Relaxed structures from a DFT study of these cases:
- triethylaluminium adsorbed on a full inhibitor layer of aniline (bound by aniline → C6H6N* + ½ H2; 2.6 per nm²) on bare Mo(110)
- the reaction [C6H5N]H* + AlEt3 → [C6H5N]AlEt2* + C2H6 (AlEt3 = triethylaluminium) at a full inhibitor layer of aniline (bound by aniline → C6H6N* + ½ H2; 2.6 per nm²) on bare Mo(110)
- the reaction AlEt3 → C6H14Al* + H* (by C-H scission; AlEt3 = triethylaluminium) at a full inhibitor layer of aniline (bound by aniline → C6H6N* + ½ H2; 2.6 per nm²) on bare Mo(110)
- the reaction AlEt3 → AlEt2* + Et* (AlEt3 = triethylaluminium) at a full inhibitor layer of aniline (bound by aniline → C6H6N* + ½ H2; 2.6 per nm²) on bare Mo(110)
- triethylaluminium adsorbed on a full inhibitor layer of aniline (bound by aniline → C6H6N* + ½ H2; 2.6 per nm²), less one molecule per cell, on bare Mo(110)
- the reaction AlEt3 → AlEt2* + Et* (AlEt3 = triethylaluminium) at a full inhibitor layer of aniline (bound by aniline → C6H6N* + ½ H2; 2.6 per nm²), less one molecule per cell, on bare Mo(110)

They can include metastable forms and reference structures, such as a clean host or a free molecule. Learned potentials proposed many of the starting structures, and made any amorphous part.

A slab (AlC30H39Mo88N4), relaxed in r2SCAN+rVV10 with the first 44 atoms held:
162
Lattice="12.9631 0 0 -6.1003 11.8623 0 0 0 27.5" pbc="T T F"
Mo 6.482 0 6
Mo 9.15 0.539 6
Mo 11.819 1.078 6
Mo 1.525 1.618 6
Mo 4.194 2.157 6
Mo 6.863 2.696 6
Mo 9.532 3.235 6
Mo -0.762 3.774 6
Mo 1.906 4.314 6
Mo 4.575 4.853 6
Mo 7.244 5.392 6
Mo -3.05 5.931 6
Mo -0.381 6.47 6
Mo 2.288 7.01 6
Mo 4.957 7.549 6
Mo 7.625 8.088 6
Mo -2.669 8.627 6
Mo 0 9.166 6
Mo 2.669 9.706 6
Mo 5.338 10.245 6
Mo -4.957 10.784 6
Mo -2.288 11.323 6
Mo 0 0 8.223
Mo 2.669 0.539 8.223
Mo 5.338 1.078 8.223
Mo 8.007 1.618 8.223
Mo 10.676 2.157 8.223
Mo 0.381 2.696 8.223
Mo 3.05 3.235 8.223
Mo 5.719 3.774 8.223
Mo 8.388 4.314 8.223
Mo -1.906 4.853 8.223
Mo 0.763 5.392 8.223
Mo 3.431 5.931 8.223
Mo 6.1 6.47 8.223
Mo 8.769 7.01 8.223
Mo -1.525 7.549 8.223
Mo 1.144 8.088 8.223
Mo 3.813 8.627 8.223
Mo 6.482 9.166 8.223
Mo -3.813 9.706 8.223
Mo -1.144 10.245 8.223
Mo 1.525 10.784 8.223
Mo 4.194 11.323 8.223
Mo 11.821 1.076 10.441
Mo 1.502 1.607 10.392
Mo 6.869 2.681 10.44
Mo 4.599 4.859 10.42
Mo 2.304 7.002 10.409
Mo 4.953 7.535 10.375
Mo -2.667 8.607 10.44
Mo 0.001 9.158 10.433
Mo 2.635 9.726 10.443
Mo -4.945 10.795 10.437
Mo 6.466 0.04 10.454
Mo 9.164 0.537 10.504
Mo 4.177 2.154 10.47
Mo 9.542 3.244 10.46
Mo -0.787 3.789 10.47
Mo 1.912 4.304 10.462
Mo 7.241 5.408 10.46
Mo -3.039 5.962 10.498
Mo -0.369 6.462 10.497
Mo 7.626 8.087 10.476
Mo 5.351 10.247 10.476
Mo -2.306 11.338 10.452
Mo 3.934 8.591 12.541
Mo -1.081 10.217 12.524
Mo 2.693 0.561 12.62
Mo 0.478 2.704 12.641
Mo 3.032 3.241 12.556
Mo 5.64 3.754 12.616
Mo 8.444 4.303 12.557
Mo 0.786 5.459 12.598
Mo 3.48 5.928 12.635
Mo 6.147 6.479 12.612
Mo 6.476 9.184 12.578
Mo -3.887 9.7 12.628
Mo 1.551 10.759 12.592
Mo 12.946 0.027 12.672
Mo 7.962 1.682 12.74
Mo 10.723 2.126 12.671
Mo 1.242 8.072 12.687
Mo 4.109 11.323 12.726
Mo 5.306 1.022 12.785
Mo -1.804 4.819 12.754
Mo 8.776 6.956 12.776
Mo -1.538 7.585 12.751
N 7.383 5.817 14.309
N -2.185 11.823 14.335
N 2.672 10.493 14.379
C 7.076 4.4 14.468
C 2.762 9.065 14.536
C -2.439 10.399 14.474
C 11.313 0.686 14.66
C 8.141 3.414 14.674
C 1.779 6.791 14.718
C 4.236 7.072 14.743
C 4.099 8.519 14.71
C -1.349 9.453 14.686
C 0.727 1.268 14.756
C 6.457 1.595 14.838
C 10.957 2.083 14.83
C 5.405 2.6 14.799
C 0.406 2.693 14.817
C -0.988 3.08 14.787
C 5.731 4 14.786
C 3.109 6.205 14.843
C -2.964 7.569 14.816
C 1.601 8.233 14.819
C -4.049 8.543 14.811
C -3.77 9.95 14.798
C 12.683 0.255 14.858
C 7.824 2.031 14.933
C -1.608 8.053 14.926
H 9.084 3.8 15.045
N -1.398 4.406 15.048
H -0.415 9.873 15.046
H 4.466 11.843 15.029
H 1.725 1.01 15.099
H -0.556 4.986 15.072
H 5.191 6.707 15.109
H 4.436 2.357 15.225
H 5.056 4.705 15.243
H 0.981 6.202 15.169
H 7.517 6.261 15.221
H 4.843 9.134 15.213
H 2.495 11 15.247
H 3.945 0.418 15.25
H 6.237 0.645 15.313
H 1.092 3.345 15.348
H -3.145 6.611 15.287
H 7.964 8.259 15.256
H -4.459 10.644 15.253
H 10.078 2.333 15.394
H 3.197 5.271 15.388
H 0.809 8.631 15.439
H 6.759 11.22 15.44
H -0.925 7.488 15.547
H 8.491 1.442 15.55
H 8.688 5.421 16.535
H 1.43 4.775 16.833
Al -1.831 4.585 17.079
H -0.217 6.718 17.2
H 9.742 1.486 17.302
H -0.783 2.208 17.418
C 9.316 5.364 17.431
H -3.104 7.487 17.554
C -0.328 5.753 17.712
C 1.045 5.076 17.814
C 11.395 2.787 17.924
H 8.787 4.641 18.068
C 9.329 6.728 18.137
C 10.199 1.875 18.217
H 1.814 5.717 18.26
H 8.324 7.118 18.34
H 0.993 4.162 18.412
H -0.64 6.041 18.727
H 10.467 1.003 18.824
H 9.409 2.407 18.754
H -1.115 3.058 18.891
H -3.12 6.668 19.1

A slab (AlC30H39Mo88N4), relaxed in r2SCAN+rVV10 with the first 44 atoms held:
162
Lattice="12.9631 0 0 -6.1003 11.8623 0 0 0 27.5" pbc="T T F"
Mo 6.482 0 6
Mo 9.15 0.539 6
Mo 11.819 1.078 6
Mo 1.525 1.618 6
Mo 4.194 2.157 6
Mo 6.863 2.696 6
Mo 9.532 3.235 6
Mo -0.762 3.774 6
Mo 1.906 4.314 6
Mo 4.575 4.853 6
Mo 7.244 5.392 6
Mo -3.05 5.931 6
Mo -0.381 6.47 6
Mo 2.288 7.01 6
Mo 4.957 7.549 6
Mo 7.625 8.088 6
Mo -2.669 8.627 6
Mo 0 9.166 6
Mo 2.669 9.706 6
Mo 5.338 10.245 6
Mo -4.957 10.784 6
Mo -2.288 11.323 6
Mo 0 0 8.223
Mo 2.669 0.539 8.223
Mo 5.338 1.078 8.223
Mo 8.007 1.618 8.223
Mo 10.676 2.157 8.223
Mo 0.381 2.696 8.223
Mo 3.05 3.235 8.223
Mo 5.719 3.774 8.223
Mo 8.388 4.314 8.223
Mo -1.906 4.853 8.223
Mo 0.763 5.392 8.223
Mo 3.431 5.931 8.223
Mo 6.1 6.47 8.223
Mo 8.769 7.01 8.223
Mo -1.525 7.549 8.223
Mo 1.144 8.088 8.223
Mo 3.813 8.627 8.223
Mo 6.482 9.166 8.223
Mo -3.813 9.706 8.223
Mo -1.144 10.245 8.223
Mo 1.525 10.784 8.223
Mo 4.194 11.323 8.223
Mo 11.821 1.076 10.442
Mo 1.501 1.607 10.393
Mo 6.869 2.682 10.441
Mo 4.6 4.859 10.421
Mo 2.305 7.001 10.41
Mo 4.955 7.534 10.378
Mo -2.667 8.607 10.436
Mo 0.003 9.158 10.431
Mo 2.636 9.725 10.442
Mo -4.945 10.796 10.436
Mo 6.466 0.039 10.453
Mo 9.163 0.536 10.503
Mo 4.177 2.154 10.468
Mo 9.541 3.243 10.459
Mo -0.788 3.788 10.469
Mo 1.911 4.304 10.463
Mo 7.241 5.407 10.463
Mo -3.041 5.961 10.497
Mo -0.368 6.461 10.495
Mo 7.626 8.088 10.476
Mo 5.351 10.247 10.477
Mo -2.306 11.338 10.452
Mo 3.936 8.588 12.544
Mo -1.079 10.216 12.522
Mo 2.691 0.561 12.616
Mo 0.475 2.707 12.647
Mo 3.03 3.241 12.555
Mo 5.637 3.752 12.616
Mo 8.438 4.307 12.565
Mo 0.786 5.457 12.6
Mo 3.483 5.926 12.634
Mo 6.151 6.478 12.62
Mo 6.477 9.183 12.579
Mo -3.885 9.703 12.625
Mo 1.551 10.756 12.592
Mo 12.944 0.03 12.676
Mo 7.96 1.677 12.739
Mo 10.719 2.128 12.666
Mo -1.536 7.585 12.742
Mo 1.243 8.069 12.687
Mo 4.109 11.318 12.724
Mo 5.304 1.021 12.786
Mo -1.805 4.82 12.752
Mo 8.783 6.958 12.766
N 7.405 5.79 14.314
N -2.193 11.832 14.335
N 2.672 10.488 14.38
C 7.079 4.379 14.467
C 2.76 9.06 14.538
C -2.441 10.408 14.474
C 11.316 0.68 14.646
C 8.139 3.387 14.665
C 1.772 6.79 14.723
C 4.23 7.063 14.743
C 4.096 8.512 14.713
C -1.347 9.469 14.687
C 0.72 1.286 14.77
C 6.445 1.581 14.842
C 10.944 2.072 14.823
C 5.399 2.592 14.8
C 0.385 2.706 14.826
C -1.012 3.08 14.791
C 5.732 3.991 14.787
C 3.1 6.199 14.844
C -2.953 7.577 14.806
C 1.598 8.232 14.822
C -4.043 8.545 14.807
C -3.771 9.953 14.795
C 12.687 0.262 14.861
C 7.816 2.008 14.932
C -1.6 8.067 14.916
H 9.082 3.772 15.034
H 4.472 11.827 15.007
H 1.72 1.037 15.113
N -1.441 4.402 15.05
H -0.607 4.99 15.106
H 5.185 6.697 15.109
H -0.417 9.894 15.05
H 3.929 0.431 15.248
H 4.428 2.355 15.224
H 5.063 4.7 15.246
H 0.971 6.202 15.173
H 7.614 6.203 15.226
H 7.969 8.252 15.244
H 4.84 9.123 15.219
H -4.465 10.643 15.246
H 2.496 10.996 15.247
H 6.22 0.633 15.318
H -3.127 6.614 15.268
H 10.062 2.307 15.388
H 1.067 3.368 15.351
H 3.187 5.264 15.386
H 0.804 8.635 15.435
H 6.767 11.228 15.444
H -0.912 7.5 15.529
H 8.48 1.42 15.554
H 1.277 4.805 16.893
H 8.364 4.588 17.043
H 8.927 6.248 17.001
Al -1.97 4.567 17.055
H 9.952 1.194 17.195
H -0.405 6.726 17.214
C 9.144 5.258 17.425
H -0.834 2.262 17.572
C -0.512 5.765 17.734
C 11.243 2.792 17.946
C 0.869 5.107 17.865
C 10.084 1.798 18.098
H 9.128 2.299 18.284
H 1.62 5.762 18.321
H 0.819 4.197 18.469
H -0.845 6.055 18.741
H 10.237 1.087 18.917
H -1.424 3.12 18.955
C 8.994 5.359 18.955
H 7.989 5.663 19.265
H 9.203 4.403 19.444
H 9.692 6.087 19.376

A slab (AlC30H39Mo88N4), relaxed in r2SCAN+rVV10 with the first 44 atoms held:
162
Lattice="12.9631 0 0 -6.1003 11.8623 0 0 0 27.5" pbc="T T F"
Mo 6.482 0 6
Mo 9.15 0.539 6
Mo 11.819 1.078 6
Mo 1.525 1.618 6
Mo 4.194 2.157 6
Mo 6.863 2.696 6
Mo 9.532 3.235 6
Mo -0.762 3.774 6
Mo 1.906 4.314 6
Mo 4.575 4.853 6
Mo 7.244 5.392 6
Mo -3.05 5.931 6
Mo -0.381 6.47 6
Mo 2.288 7.01 6
Mo 4.957 7.549 6
Mo 7.625 8.088 6
Mo -2.669 8.627 6
Mo 0 9.166 6
Mo 2.669 9.706 6
Mo 5.338 10.245 6
Mo -4.957 10.784 6
Mo -2.288 11.323 6
Mo 0 0 8.223
Mo 2.669 0.539 8.223
Mo 5.338 1.078 8.223
Mo 8.007 1.618 8.223
Mo 10.676 2.157 8.223
Mo 0.381 2.696 8.223
Mo 3.05 3.235 8.223
Mo 5.719 3.774 8.223
Mo 8.388 4.314 8.223
Mo -1.906 4.853 8.223
Mo 0.763 5.392 8.223
Mo 3.431 5.931 8.223
Mo 6.1 6.47 8.223
Mo 8.769 7.01 8.223
Mo -1.525 7.549 8.223
Mo 1.144 8.088 8.223
Mo 3.813 8.627 8.223
Mo 6.482 9.166 8.223
Mo -3.813 9.706 8.223
Mo -1.144 10.245 8.223
Mo 1.525 10.784 8.223
Mo 4.194 11.323 8.223
Mo 11.822 1.063 10.43
Mo 1.513 1.596 10.37
Mo 9.54 3.235 10.439
Mo 4.945 7.528 10.379
Mo -2.663 8.611 10.44
Mo 0.007 9.157 10.438
Mo 2.642 9.726 10.449
Mo -4.942 10.786 10.433
Mo 6.478 0.028 10.452
Mo 9.174 0.542 10.5
Mo 4.194 2.142 10.467
Mo 6.848 2.693 10.463
Mo -0.794 3.8 10.454
Mo 1.918 4.311 10.471
Mo 4.585 4.852 10.451
Mo 7.233 5.408 10.458
Mo -3.061 5.973 10.469
Mo -0.362 6.47 10.517
Mo 2.297 6.988 10.46
Mo 7.616 8.087 10.475
Mo 5.348 10.245 10.468
Mo -2.295 11.337 10.457
Mo 0.463 2.634 12.531
Mo 3.928 8.609 12.535
Mo -1.074 10.235 12.534
Mo 2.712 0.551 12.621
Mo 3.018 3.192 12.552
Mo 8.44 4.295 12.559
Mo -1.867 4.824 12.608
Mo 6.143 6.489 12.594
Mo 6.464 9.197 12.572
Mo -3.892 9.686 12.633
Mo 1.569 10.769 12.585
Mo -6.091 11.855 12.638
Mo 7.995 1.676 12.707
Mo 10.742 2.132 12.709
Mo 5.65 3.757 12.682
Mo 3.451 5.939 12.704
Mo -1.537 7.619 12.742
Mo 1.231 8.08 12.726
Mo 4.141 11.39 12.742
Mo 5.336 1.064 12.789
Mo 0.678 5.453 12.757
Mo 8.772 6.968 12.788
H 2.333 4.658 13.549
N 7.353 5.883 14.326
N -2.172 11.808 14.346
N -0.711 4.607 14.4
N 2.731 10.627 14.375
C 7.107 4.458 14.479
C -2.45 10.388 14.485
C -0.646 3.18 14.569
H 4.926 4.603 14.591
C 2.826 9.211 14.559
C 0.769 1.14 14.734
C 5.515 2.499 14.731
C 0.664 2.591 14.704
C 8.206 3.555 14.74
C 4.166 8.671 14.705
C -1.358 9.446 14.687
C 11.27 0.933 14.794
C 6.652 1.594 14.836
C 1.822 6.963 14.846
C 4.288 7.231 14.792
C -2.95 7.549 14.841
C -4.043 8.513 14.809
C -3.784 9.932 14.798
C 12.585 0.305 14.87
C 7.985 2.131 14.916
C 11.141 2.38 14.852
C 3.162 6.394 14.936
C -1.594 8.041 14.936
C 1.665 8.399 14.873
C 5.764 3.978 14.995
H -0.431 9.884 15.039
H 1.724 0.752 15.078
H 1.455 3.194 15.139
H 9.126 3.995 15.107
H 5.251 6.843 15.104
H 4.937 9.301 15.145
H 4.584 2.164 15.184
H 7.418 6.356 15.23
H 2.504 11.146 15.224
H 3.964 0.402 15.263
H 10.472 0.37 15.269
H 6.497 0.621 15.291
H -0.935 5.119 15.254
H 1.035 6.371 15.309
H -3.137 6.587 15.307
H 7.969 8.228 15.251
H -4.488 10.604 15.263
H 10.353 2.819 15.445
H 3.281 5.453 15.448
H 0.86 8.84 15.444
H 6.569 11.231 15.412
H 8.724 1.565 15.471
H -0.886 7.498 15.552
H 3.109 3.714 16.252
Al 5.895 4.214 17.01
H 8.562 5.71 16.967
H 6.2 6.818 17.052
H 5.484 0.979 17.346
C 3.473 3.618 17.269
H 7.586 2.483 17.595
H 3.62 2.609 17.635
H 3.453 5.695 17.705
C 6.499 5.979 17.691
C 8.027 5.971 17.886
C 6.621 2.711 18.065
C 3.65 4.688 18.058
H 8.411 6.942 18.213
C 5.852 1.405 18.285
H 8.324 5.232 18.634
H 6.028 6.184 18.66
H 6.466 0.635 18.763
H 4.984 1.552 18.935
H 6.884 3.136 19.043
H 3.966 4.578 19.09

A slab (AlC30H39Mo88N4), relaxed in r2SCAN+rVV10 with the first 44 atoms held:
162
Lattice="12.9631 0 0 -6.1003 11.8623 0 0 0 27.5" pbc="T T F"
Mo 6.482 0 6
Mo 9.15 0.539 6
Mo 11.819 1.078 6
Mo 1.525 1.618 6
Mo 4.194 2.157 6
Mo 6.863 2.696 6
Mo 9.532 3.235 6
Mo -0.762 3.774 6
Mo 1.906 4.314 6
Mo 4.575 4.853 6
Mo 7.244 5.392 6
Mo -3.05 5.931 6
Mo -0.381 6.47 6
Mo 2.288 7.01 6
Mo 4.957 7.549 6
Mo 7.625 8.088 6
Mo -2.669 8.627 6
Mo 0 9.166 6
Mo 2.669 9.706 6
Mo 5.338 10.245 6
Mo -4.957 10.784 6
Mo -2.288 11.323 6
Mo 0 0 8.223
Mo 2.669 0.539 8.223
Mo 5.338 1.078 8.223
Mo 8.007 1.618 8.223
Mo 10.676 2.157 8.223
Mo 0.381 2.696 8.223
Mo 3.05 3.235 8.223
Mo 5.719 3.774 8.223
Mo 8.388 4.314 8.223
Mo -1.906 4.853 8.223
Mo 0.763 5.392 8.223
Mo 3.431 5.931 8.223
Mo 6.1 6.47 8.223
Mo 8.769 7.01 8.223
Mo -1.525 7.549 8.223
Mo 1.144 8.088 8.223
Mo 3.813 8.627 8.223
Mo 6.482 9.166 8.223
Mo -3.813 9.706 8.223
Mo -1.144 10.245 8.223
Mo 1.525 10.784 8.223
Mo 4.194 11.323 8.223
Mo 11.822 1.065 10.435
Mo 1.514 1.601 10.381
Mo 6.865 2.682 10.44
Mo 9.539 3.237 10.442
Mo 4.589 4.856 10.429
Mo 2.29 6.993 10.439
Mo 4.948 7.529 10.379
Mo -2.666 8.612 10.437
Mo 0.003 9.163 10.435
Mo -4.944 10.787 10.43
Mo 6.473 0.043 10.462
Mo 9.171 0.539 10.514
Mo 4.185 2.156 10.475
Mo -0.79 3.801 10.461
Mo 1.917 4.311 10.475
Mo 7.234 5.408 10.455
Mo -3.054 5.974 10.466
Mo -0.359 6.466 10.519
Mo 7.619 8.087 10.477
Mo 2.639 9.73 10.454
Mo 5.347 10.241 10.47
Mo -2.301 11.341 10.455
Mo 8.464 4.297 12.524
Mo 3.932 8.593 12.539
Mo -1.071 10.223 12.53
Mo 2.708 0.549 12.608
Mo 0.497 2.656 12.553
Mo 3.033 3.253 12.574
Mo 5.636 3.764 12.631
Mo -1.845 4.836 12.648
Mo 3.44 5.923 12.645
Mo 6.145 6.477 12.61
Mo 6.466 9.183 12.574
Mo -3.888 9.699 12.631
Mo 1.57 10.763 12.602
Mo 6.867 11.85 12.637
Mo 7.973 1.696 12.744
Mo 10.755 2.135 12.699
Mo -1.545 7.62 12.739
Mo 1.227 8.072 12.704
Mo 4.13 11.371 12.745
Mo 5.325 1.03 12.797
Mo 0.703 5.439 12.751
Mo 8.768 6.959 12.786
N 7.37 5.869 14.338
N -2.177 11.832 14.343
N 2.723 10.542 14.389
C 7.079 4.449 14.477
N -0.813 4.603 14.486
C -2.447 10.411 14.487
C -0.7 3.159 14.559
C 2.801 9.118 14.559
C 11.273 0.876 14.741
C 0.767 1.149 14.72
C 0.638 2.601 14.715
C 8.158 3.48 14.656
C 4.238 7.094 14.722
C 4.126 8.548 14.706
C -1.356 9.467 14.691
C 12.601 0.281 14.848
C 6.534 1.615 14.847
C 11.107 2.317 14.838
C 5.459 2.601 14.814
C 5.747 4.012 14.802
C 1.778 6.864 14.752
C -2.97 7.577 14.817
C 1.628 8.307 14.837
C -4.055 8.55 14.811
C -3.781 9.96 14.8
C 7.897 2.085 14.93
C 3.096 6.249 14.855
C -1.606 8.056 14.92
H 9.103 3.893 14.982
H 1.726 0.78 15.073
H 5.191 6.712 15.073
H -0.429 9.893 15.059
H 10.477 0.289 15.19
H 4.5 2.334 15.248
H 1.391 3.203 15.217
H 0.977 6.282 15.196
H 7.954 8.264 15.243
H 4.898 9.148 15.185
H -4.487 10.642 15.248
H 2.52 11.055 15.248
H 3.94 0.434 15.254
H 6.332 0.661 15.323
H 5.048 4.698 15.254
H 7.406 6.328 15.252
H -3.169 6.617 15.278
H 10.289 2.722 15.42
H 3.179 5.321 15.412
H 0.833 8.731 15.435
H 6.595 11.221 15.413
H 8.6 1.534 15.545
H -0.906 7.524 15.565
Al -1.02 5.017 16.268
H 9.338 5.079 16.646
H 1.476 4.846 16.89
H 4.433 10.937 17.239
C 10.244 5.104 17.258
H 11.65 1.341 17.379
C 0.561 5.087 17.438
H 9.338 0.333 17.563
H -2.829 7.249 17.67
H 10.211 4.172 17.844
H 0.709 6.116 17.792
C 4.116 11.685 17.97
C -2.769 6.305 18.218
C 11.333 0.811 18.279
H 0.356 3.099 18.33
C 0.416 4.144 18.645
H 12.209 0.304 18.688
H -1.876 6.358 18.848
H 9.331 6.262 18.888
H 3.794 11.15 18.866
H 11.012 1.555 19.011
H -0.49 4.354 19.22
H 1.261 4.226 19.334

A slab (AlC28H33Mo88N4), relaxed in r2SCAN+rVV10 with the first 44 atoms held:
154
Lattice="12.9631 0 0 -6.1003 11.8623 0 0 0 27.5" pbc="T T F"
Mo 6.482 0 6
Mo 9.15 0.539 6
Mo 11.819 1.078 6
Mo 1.525 1.618 6
Mo 4.194 2.157 6
Mo 6.863 2.696 6
Mo 9.532 3.235 6
Mo -0.762 3.774 6
Mo 1.906 4.314 6
Mo 4.575 4.853 6
Mo 7.244 5.392 6
Mo -3.05 5.931 6
Mo -0.381 6.47 6
Mo 2.288 7.01 6
Mo 4.957 7.549 6
Mo 7.625 8.088 6
Mo -2.669 8.627 6
Mo 0 9.166 6
Mo 2.669 9.706 6
Mo 5.338 10.245 6
Mo -4.957 10.784 6
Mo -2.288 11.323 6
Mo 0 0 8.223
Mo 2.669 0.539 8.223
Mo 5.338 1.078 8.223
Mo 8.007 1.618 8.223
Mo 10.676 2.157 8.223
Mo 0.381 2.696 8.223
Mo 3.05 3.235 8.223
Mo 5.719 3.774 8.223
Mo 8.388 4.314 8.223
Mo -1.906 4.853 8.223
Mo 0.763 5.392 8.223
Mo 3.431 5.931 8.223
Mo 6.1 6.47 8.223
Mo 8.769 7.01 8.223
Mo -1.525 7.549 8.223
Mo 1.144 8.088 8.223
Mo 3.813 8.627 8.223
Mo 6.482 9.166 8.223
Mo -3.813 9.706 8.223
Mo -1.144 10.245 8.223
Mo 1.525 10.784 8.223
Mo 4.194 11.323 8.223
Mo 11.821 1.066 10.436
Mo 1.514 1.601 10.38
Mo 6.866 2.682 10.44
Mo 9.539 3.236 10.444
Mo 4.589 4.856 10.429
Mo 2.29 6.994 10.438
Mo 4.948 7.529 10.378
Mo -2.666 8.612 10.437
Mo 0.003 9.163 10.434
Mo -4.944 10.788 10.43
Mo 6.474 0.043 10.462
Mo 9.172 0.539 10.515
Mo 4.185 2.156 10.475
Mo -0.791 3.8 10.46
Mo 1.916 4.31 10.475
Mo 7.234 5.408 10.455
Mo -3.054 5.974 10.467
Mo -0.359 6.465 10.52
Mo 7.619 8.087 10.477
Mo 2.639 9.73 10.454
Mo 5.347 10.24 10.47
Mo -2.301 11.341 10.455
Mo 8.463 4.296 12.525
Mo 3.934 8.591 12.54
Mo -1.07 10.223 12.529
Mo 2.709 0.55 12.609
Mo 0.496 2.654 12.553
Mo 3.033 3.254 12.574
Mo 5.637 3.765 12.631
Mo -1.845 4.834 12.648
Mo 3.439 5.923 12.644
Mo 6.145 6.477 12.609
Mo 6.467 9.183 12.573
Mo -3.887 9.701 12.63
Mo 1.57 10.763 12.601
Mo -6.096 11.851 12.636
Mo 7.973 1.696 12.747
Mo 10.755 2.134 12.705
Mo 0.702 5.441 12.749
Mo -1.545 7.622 12.741
Mo 1.227 8.073 12.704
Mo 4.132 11.371 12.748
Mo 5.326 1.029 12.796
Mo 8.767 6.958 12.786
N 7.369 5.872 14.338
N -2.174 11.831 14.342
N 2.722 10.542 14.388
C 7.078 4.452 14.477
N -0.816 4.606 14.488
C -2.446 10.411 14.484
C -0.7 3.164 14.561
C 2.798 9.117 14.557
C 0.769 1.155 14.709
C 0.641 2.608 14.709
C 8.157 3.483 14.658
C 1.776 6.861 14.75
C 4.236 7.095 14.72
C 4.123 8.548 14.706
C -1.356 9.463 14.686
C 11.276 0.881 14.771
C 6.532 1.618 14.845
C 5.458 2.604 14.814
C 5.745 4.015 14.802
C -2.976 7.577 14.812
C 1.626 8.305 14.835
C -4.057 8.554 14.811
C -3.78 9.963 14.801
C 12.605 0.286 14.852
C 7.895 2.087 14.932
C 11.113 2.321 14.852
C 3.094 6.247 14.853
C -1.61 8.053 14.918
H 9.101 3.896 14.988
H 1.731 0.787 15.056
H 5.19 6.713 15.07
H -0.429 9.887 15.057
H 10.483 0.293 15.226
H 4.497 2.337 15.246
H 1.392 3.208 15.218
H 0.976 6.279 15.194
H 7.951 8.269 15.244
H 4.892 9.148 15.19
H -4.484 10.647 15.247
H 2.507 11.054 15.245
H 3.941 0.433 15.254
H 6.328 0.664 15.322
H 5.047 4.702 15.253
H 7.4 6.331 15.252
H -3.178 6.619 15.273
H 10.29 2.733 15.42
H 3.177 5.32 15.411
H 0.83 8.727 15.434
H 6.608 11.224 15.41
H 8.594 1.539 15.554
H -0.915 7.525 15.574
Al -1.036 5.049 16.261
H 9.319 5.108 16.645
H 1.448 4.822 16.892
C 10.228 5.149 17.251
C 0.541 5.1 17.437
H -2.863 7.298 17.632
H 0.724 6.125 17.782
H 10.204 4.227 17.854
C -2.787 6.363 18.194
H 0.232 3.129 18.344
C 0.361 4.171 18.651
H -1.889 6.436 18.813
H 9.32 6.321 18.874
H -0.52 4.44 19.239
H 1.221 4.205 19.325
